YMo4N5 (P4/mmm)

The formula and the starting structure were drawn at random, so another structure may well be more stable.

How was it computed?
Structure relaxed by PBEsol in the program VASP. Relaxed separately: the machine-learned potential PET-OMAD-S.

Computing times, on virtual CPUs of a shared server
Method | k-points | One run
PBEsol (VASP) | 4×4×10 | 4.3 min on 1 CPU
LAK (VASP) | 4×4×10 | 3.9 min on 4 CPUs
PET-OMAD-S | n/a | under 1 s on 1 CPU
One run is the wall time to compute the 10-atom cell from scratch, at fixed geometry with those k-points, plus any analysis of its bands, orbitals and charges, which differs between methods.

The density of states is a broadened average over interpolated bands, and can be 20% or more from the value at the Fermi level itself.

Where are the atoms?
data_YMo4N5
_symmetry_space_group_name_H-M 'P4/mmm'
_symmetry_Int_Tables_number 123
_cell_length_a 7.324
_cell_length_b 7.324
_cell_length_c 3.273
_cell_angle_alpha 90
_cell_angle_beta 90
_cell_angle_gamma 90
loop_
_atom_site_label
_atom_site_fract_x
_atom_site_fract_y
_atom_site_fract_z
N1 0 0 0
N2 0.277 0.277 0.5
Y1 0.5 0.5 0.5
Mo1 0.1874 0.1874 0

What does the calculation predict?
Property | PBEsol | PET-OMAD-S
Formation energy (eV/atom) | −0.223 | −0.205
Volume per atom (Å³) | 17.56 | 17.68
Bulk modulus (GPa) | n/a | 127
Density of states at E_F (states/eV per atom) | 0.72 | n/a

It has no band gap in PBEsol, and the states at the Fermi level are mainly Mo d.

What is known of its stability?
At 0 K, PET-OMAD-S finds no imaginary vibration in a supercell of 40 atoms.